Relaxed structures: Fm-3m RbF(100) on R-3m RbNdS2(10-11)

8 cells of RbF(100) on 4 of RbNdS2(10-11), with [01-1] along [01-1-1]; the film is strained by +3.3% and +0.6% in the plane and −0.5% along its normal. The learned potential PET-MAD placed the film on the substrate, for up to three pairs of terminations. DFT then relaxed up to 6 Å on each side of the interface, with the rest of the substrate held and the rest of the film rigid, and the same atoms of each slab alone.

The interface (56 F, 24 Nd, 80 Rb and 48 S atoms), relaxed in r2SCAN+rVV10:
208
Lattice="-2.0979 7.733 0 -14.6853 -7.733 0 0 0 56" pbc="T T F"
Rb -12.627 -3.271 7.505
Rb -6.333 4.462 7.505
S -14.638 -0.966 8.397
S -10.541 -1.04 8.446
S -6.247 -0.965 8.397
S -2.149 -1.04 8.446
Nd -14.701 -7.323 9.441
Nd -8.407 0.41 9.441
Nd -12.575 0.509 9.497
Nd -4.183 0.509 9.497
S -12.615 -5.38 10.262
S -10.461 2.29 10.324
S -2.069 2.29 10.324
S -6.321 2.353 10.262
Rb -14.724 -2.963 11.099
Rb -10.448 -2.976 11.12
Rb -6.333 -2.963 11.099
Rb -4.155 4.757 11.12
S -12.599 -0.503 12.102
S -8.379 -0.503 12.092
S -4.207 -0.503 12.102
S -2.085 7.23 12.092
Nd -12.59 -6.421 13.008
Nd -10.484 1.291 13.019
Nd -6.296 1.312 13.008
Nd -2.093 1.291 13.019
S -14.685 -4.731 14.027
S -10.489 -4.731 14.027
S -8.392 3.002 14.027
S -4.196 3.002 14.027
Rb -12.587 -2.277 14.864
Rb -8.392 -2.277 14.864
Rb -6.294 5.457 14.864
Rb -2.098 5.457 14.864
S -14.685 0.178 15.701
S -10.489 0.178 15.701
S -6.294 0.178 15.701
S -2.098 0.178 15.701
Nd -14.685 -5.859 16.658
Nd -12.587 1.874 16.658
Nd -8.392 1.875 16.658
Nd -4.196 1.875 16.658
S -12.587 -4.162 17.616
S -8.392 -4.162 17.616
S -6.294 3.571 17.616
S -2.098 3.571 17.616
Rb -14.685 -1.707 18.453
Rb -10.489 -1.707 18.453
Rb -6.294 -1.707 18.453
Rb -4.196 6.026 18.453
S -14.685 -6.986 19.29
S -12.587 0.747 19.29
S -8.392 0.747 19.29
S -4.196 0.747 19.29
Nd -12.587 -5.289 20.247
Nd -10.489 2.444 20.247
Nd -6.294 2.444 20.247
Nd -2.098 2.444 20.247
S -14.685 -3.593 21.204
S -10.489 -3.593 21.204
S -8.392 4.14 21.204
S -4.196 4.14 21.204
Rb -12.587 -1.138 22.041
Rb -8.392 -1.138 22.041
Rb -4.196 -1.138 22.041
Rb -2.098 6.595 22.041
S -12.587 -6.417 22.879
S -10.489 1.316 22.879
S -6.294 1.316 22.879
S -2.098 1.316 22.879
Nd -14.695 -4.731 23.836
Nd -10.492 -4.744 23.824
Nd -8.394 2.995 23.831
Nd -4.197 2.984 23.836
S -12.581 -2.963 24.727
S -8.403 -2.967 24.735
S -6.294 4.761 24.736
S -2.117 4.758 24.741
Rb -14.761 -0.473 25.721
Rb -10.453 -0.494 25.765
Rb -6.339 -0.5 25.783
Rb -2.06 -0.478 25.798
S -14.706 -5.738 26.492
S -12.593 1.933 26.511
S -4.192 1.924 26.527
S -8.422 1.964 26.466
Nd -12.611 -3.953 27.269
Nd -8.402 -3.93 27.288
Nd -6.306 3.74 27.268
Nd -2.11 3.822 27.313
S -14.672 -2.476 28.33
S -10.523 -2.562 28.419
S -4.259 5.205 28.372
S -6.298 -2.619 28.454
Rb -12.612 -0.121 29.164
Rb -4.462 -0.212 29.395
F -5.338 1.683 31.436
Rb -7.989 3.457 31.597
Rb -4.005 4.392 31.627
Rb -13.768 -6.28 31.733
Rb -14.826 -2.458 31.7
Rb -7.114 -0.555 31.686
F -13.295 0.038 31.681
F -4.418 -1.72 31.751
Rb -10.738 -1.636 31.776
F -9.518 0.97 31.76
Rb -11.893 2.498 31.833
F -1.545 2.897 31.819
F -12.305 -3.947 31.875
F -8.317 -2.976 31.98
Rb -2.739 0.508 32.046
F -2.538 6.781 31.965
Rb -5.489 1.91 34.441
F -13.756 -6.301 34.516
Rb -4.446 -1.936 34.51
F -10.844 -1.465 34.537
F -6.94 -0.474 34.495
Rb -13.341 -0.017 34.499
Rb -9.423 0.97 34.514
F -7.922 3.362 34.46
F -4.07 4.319 34.49
Rb -12.314 -3.879 34.57
Rb -8.329 -2.918 34.624
F -14.767 -2.417 34.552
F -2.99 0.499 34.642
F -11.913 2.405 34.558
Rb -1.532 2.94 34.568
Rb -2.556 6.713 34.617
Rb -13.738 -6.295 37.324
F -12.296 -3.879 37.324
F -8.362 -2.912 37.324
Rb -14.787 -2.429 37.324
F -4.428 -1.945 37.324
Rb -10.853 -1.462 37.324
Rb -6.92 -0.495 37.324
F -13.344 -0.012 37.324
Rb -2.986 0.471 37.324
F -9.411 0.955 37.324
F -5.477 1.921 37.324
Rb -11.902 2.404 37.324
F -1.544 2.888 37.324
Rb -7.969 3.371 37.324
Rb -4.035 4.338 37.324
F -2.593 6.754 37.324
F -13.738 -6.295 40.104
Rb -12.296 -3.879 40.104
Rb -8.362 -2.912 40.104
F -14.787 -2.429 40.104
Rb -4.428 -1.945 40.104
F -10.853 -1.462 40.104
F -6.92 -0.495 40.104
Rb -13.344 -0.012 40.104
F -2.986 0.471 40.104
Rb -9.411 0.955 40.104
Rb -5.477 1.921 40.104
F -11.902 2.404 40.104
Rb -1.544 2.888 40.104
F -7.969 3.371 40.104
F -4.035 4.338 40.104
Rb -2.593 6.754 40.104
Rb -13.738 -6.295 42.883
F -12.296 -3.879 42.883
F -8.362 -2.912 42.883
Rb -14.787 -2.429 42.883
F -4.428 -1.945 42.883
Rb -10.853 -1.462 42.883
Rb -6.92 -0.495 42.883
F -13.344 -0.012 42.883
Rb -2.986 0.471 42.883
F -9.411 0.955 42.883
F -5.477 1.921 42.883
Rb -11.902 2.404 42.883
F -1.544 2.888 42.883
Rb -7.969 3.371 42.883
Rb -4.035 4.338 42.883
F -2.593 6.754 42.883
F -13.742 -6.29 45.692
Rb -12.286 -3.87 45.662
Rb -8.352 -2.903 45.662
F -14.791 -2.424 45.692
Rb -4.418 -1.937 45.662
F -10.857 -1.457 45.692
F -6.924 -0.49 45.692
Rb -13.334 -0.003 45.662
F -2.99 0.476 45.692
Rb -9.401 0.963 45.662
Rb -5.467 1.93 45.662
F -11.906 2.409 45.692
Rb -1.534 2.896 45.662
F -7.973 3.376 45.692
F -4.039 4.343 45.692
Rb -2.583 6.763 45.662
Rb -13.738 -6.294 48.446
F -12.297 -3.879 48.397
F -8.364 -2.912 48.397
Rb -14.787 -2.428 48.446
F -4.43 -1.945 48.397
Rb -10.853 -1.461 48.446
Rb -6.92 -0.494 48.446
F -13.346 -0.012 48.397
Rb -2.986 0.472 48.446
F -9.412 0.955 48.397
F -5.479 1.921 48.397
Rb -11.902 2.406 48.446
F -1.545 2.888 48.397
Rb -7.969 3.372 48.446
Rb -4.035 4.339 48.446
F -2.594 6.754 48.397

The strained slab of Fm-3m RbF(100) alone (56 F and 56 Rb atoms), relaxed in r2SCAN+rVV10:
112
Lattice="-2.0979 7.733 0 -14.6853 -7.733 0 0 0 30.24" pbc="T T F"
Rb -13.75 -6.296 6.777
F -12.307 -3.88 6.828
F -8.378 -2.911 6.831
Rb -14.794 -2.425 6.781
F -4.441 -1.946 6.827
Rb -10.855 -1.465 6.777
Rb -6.926 -0.488 6.78
F -13.358 -0.008 6.822
Rb -2.985 0.465 6.782
F -9.419 0.955 6.828
F -5.486 1.915 6.827
Rb -11.919 2.399 6.775
F -1.555 2.885 6.827
Rb -7.979 3.367 6.785
Rb -4.056 4.331 6.774
F -2.61 6.755 6.828
F -13.753 -6.299 9.534
F -14.805 -2.429 9.535
F -10.871 -1.463 9.537
F -6.931 -0.495 9.537
F -3.003 0.468 9.533
F -11.917 2.403 9.531
F -7.987 3.369 9.537
F -4.055 4.332 9.535
Rb -12.311 -3.882 9.567
Rb -8.369 -2.918 9.568
Rb -4.443 -1.951 9.567
Rb -13.354 -0.014 9.565
Rb -9.423 0.95 9.566
Rb -5.491 1.916 9.57
Rb -1.558 2.883 9.564
Rb -2.601 6.743 9.567
Rb -13.745 -6.312 12.343
F -12.302 -3.895 12.343
F -8.369 -2.929 12.343
Rb -14.793 -2.445 12.343
F -4.435 -1.962 12.343
Rb -10.86 -1.479 12.343
Rb -6.926 -0.512 12.343
F -13.351 -0.029 12.343
Rb -2.993 0.454 12.343
F -9.418 0.938 12.343
F -5.484 1.905 12.343
Rb -11.909 2.388 12.343
F -1.55 2.871 12.343
Rb -7.975 3.354 12.343
Rb -4.042 4.321 12.343
F -2.599 6.738 12.343
F -13.745 -6.312 15.123
Rb -12.302 -3.895 15.123
Rb -8.369 -2.929 15.123
F -14.793 -2.445 15.123
Rb -4.435 -1.962 15.123
F -10.86 -1.479 15.123
F -6.926 -0.512 15.123
Rb -13.351 -0.029 15.123
F -2.993 0.454 15.123
Rb -9.418 0.938 15.123
Rb -5.484 1.905 15.123
F -11.909 2.388 15.123
Rb -1.55 2.871 15.123
F -7.975 3.354 15.123
F -4.042 4.321 15.123
Rb -2.599 6.738 15.123
Rb -13.745 -6.312 17.903
F -12.302 -3.895 17.903
F -8.369 -2.929 17.903
Rb -14.793 -2.445 17.903
F -4.435 -1.962 17.903
Rb -10.86 -1.479 17.903
Rb -6.926 -0.512 17.903
F -13.351 -0.029 17.903
Rb -2.993 0.454 17.903
F -9.418 0.938 17.903
F -5.484 1.905 17.903
Rb -11.909 2.388 17.903
F -1.55 2.871 17.903
Rb -7.975 3.354 17.903
Rb -4.042 4.321 17.903
F -2.599 6.738 17.903
F -13.749 -6.307 20.711
Rb -12.292 -3.886 20.681
Rb -8.359 -2.92 20.681
F -14.797 -2.44 20.711
Rb -4.425 -1.953 20.681
F -10.864 -1.474 20.711
F -6.93 -0.507 20.711
Rb -13.341 -0.02 20.681
F -2.997 0.46 20.711
Rb -9.408 0.947 20.681
Rb -5.474 1.913 20.681
F -11.913 2.393 20.711
Rb -1.54 2.88 20.681
F -7.979 3.36 20.711
F -4.046 4.326 20.711
Rb -2.589 6.746 20.681
F -12.304 -3.895 23.417
F -8.37 -2.929 23.417
F -4.437 -1.962 23.417
F -13.353 -0.029 23.417
F -9.419 0.938 23.417
F -5.486 1.905 23.417
F -1.552 2.871 23.417
F -2.601 6.738 23.417
Rb -13.745 -6.311 23.466
Rb -14.794 -2.444 23.466
Rb -10.86 -1.478 23.466
Rb -6.926 -0.511 23.466
Rb -2.993 0.456 23.466
Rb -11.909 2.389 23.466
Rb -7.975 3.356 23.466
Rb -4.042 4.322 23.466
